Relaxed structures: InP0.875Sb0.125/GaAs0.3125Sb0.6875 on GaSb(001)

Each layer is strained to the substrate's lattice, and an alloy is one quasirandom cell.

Bulk InP0.875Sb0.125, strained in its (001) plane (InP0.875Sb0.125), relaxed in r2SCAN+rVV10:
{"group": "C2", "cell": {"a": 12.218, "b": 12.218, "c": 11.59, "beta": 90.0}, "sites": [["In", "2a", 0, 0.0016, 0], ["In", "2a", 0, 0.4828, 0], ["In", "2b", 0, 0.002, 0.5], ["In", "2b", 0, 0.5004, 0.5], ["In", "4c", 0.0007, 0.2483, 0.7461], ["In", "4c", 0.008, 0.7575, 0.7406], ["In", "4c", 0.2423, 0.9939, 0.7372], ["In", "4c", 0.2426, 0.2571, 0.0096], ["In", "4c", 0.2491, 0.249, 0.503], ["In", "4c", 0.2494, 0.0007, 0.2509], ["P", "4c", 0.1225, 0.1252, 0.1285], ["P", "4c", 0.1226, 0.125, 0.6214], ["P", "4c", 0.1248, 0.3725, 0.379], ["P", "4c", 0.1249, 0.8774, 0.3779], ["P", "4c", 0.1252, 0.8783, 0.8722], ["P", "4c", 0.1258, 0.3715, 0.8704], ["P", "4c", 0.1277, 0.6251, 0.6216], ["Sb", "4c", 0.1267, 0.6251, 0.1276]]}

A superlattice of the two layers (9 As, 24 Ga, 24 In, 21 P and 18 Sb atoms), relaxed in r2SCAN:
96
Lattice="8.6394 0 0 0 8.6394 0 0 0 34.9078" pbc="T T T"
In 0.163 4.332 0.541
In 4.139 4.425 0.612
In 0.012 8.618 0.732
In 4.318 8.554 0.807
Sb 6.486 4.341 2.092
P 2.136 4.345 2.183
P 2.149 8.612 2.201
P 6.498 8.604 2.192
In 2.174 2.154 3.594
In 6.461 2.053 3.67
In 2.138 6.482 3.661
In 6.501 6.573 3.744
P 0.014 2.144 5.017
P 4.302 2.142 5.082
P 0.018 6.49 5.137
P 4.303 6.49 5.103
In 0.013 0.046 6.492
In 4.306 0 6.533
In 0 4.27 6.471
In 4.322 4.312 6.512
P 2.136 0.028 7.915
P 6.502 0.027 7.923
P 2.138 4.285 7.916
P 6.504 4.286 7.919
In 2.041 6.49 9.265
In 6.614 6.473 9.295
In 2.151 2.14 9.382
In 6.488 2.16 9.408
P 0.017 2.145 10.833
P 4.301 2.13 10.821
P 0.025 6.499 10.835
Sb 4.311 6.486 10.843
In 0.107 4.316 12.231
In 0.01 0.013 12.314
In 4.187 4.165 12.347
In 4.317 0.13 12.426
P 2.137 0.031 13.797
P 6.505 0.042 13.802
P 2.12 4.288 13.829
Sb 6.496 4.296 13.874
In 2.169 6.497 15.207
In 2.118 2.141 15.28
In 6.512 2.004 15.434
In 6.464 6.65 15.353
P 4.272 2.111 16.75
P 0.04 6.532 16.691
P 4.273 6.53 16.737
P 0.042 2.11 16.814
Ga 4.306 4.319 17.909
Ga 0.01 4.365 17.885
Ga 4.201 0 18.041
Ga 0.113 8.594 18.027
Sb 2.142 4.338 19.413
Sb 6.495 4.343 19.401
As 2.142 8.615 19.469
Sb 6.492 8.621 19.456
Ga 2.069 2.073 20.817
Ga 6.591 2.182 20.908
Ga 2.151 6.559 20.899
Ga 6.482 6.463 20.986
As 0.04 2.164 22.281
Sb 4.299 2.164 22.273
As 0.027 6.48 22.286
As 4.287 6.474 22.285
Ga 0.009 8.637 23.596
Ga 0.1 4.331 23.656
Ga 4.213 4.415 23.715
Ga 4.315 8.541 23.659
As 2.147 4.344 25.119
Sb 6.486 4.341 25.136
Sb 2.149 8.631 25.141
Sb 6.493 8.627 25.136
Ga 2.159 2.275 26.547
Ga 6.475 2.157 26.649
Ga 2.143 6.38 26.57
Ga 6.495 6.492 26.677
Sb 0.03 2.175 28.137
Sb 4.285 2.176 28.141
Sb 0.034 6.468 28.145
Sb 4.287 6.468 28.147
Ga 4.205 0.004 29.689
Ga 0.004 4.333 29.664
Ga 4.318 4.318 29.688
Ga 0.112 8.629 29.665
As 2.14 8.626 31.109
Sb 6.497 8.634 31.119
Sb 2.144 4.325 31.189
Sb 6.498 4.33 31.196
Ga 2.075 2.019 32.545
Ga 2.155 6.611 32.603
Ga 6.599 2.137 32.664
Ga 6.476 6.508 32.712
As 0.059 2.096 34.008
Sb 4.292 2.106 33.998
As 0.04 6.539 33.983
As 4.274 6.555 33.981
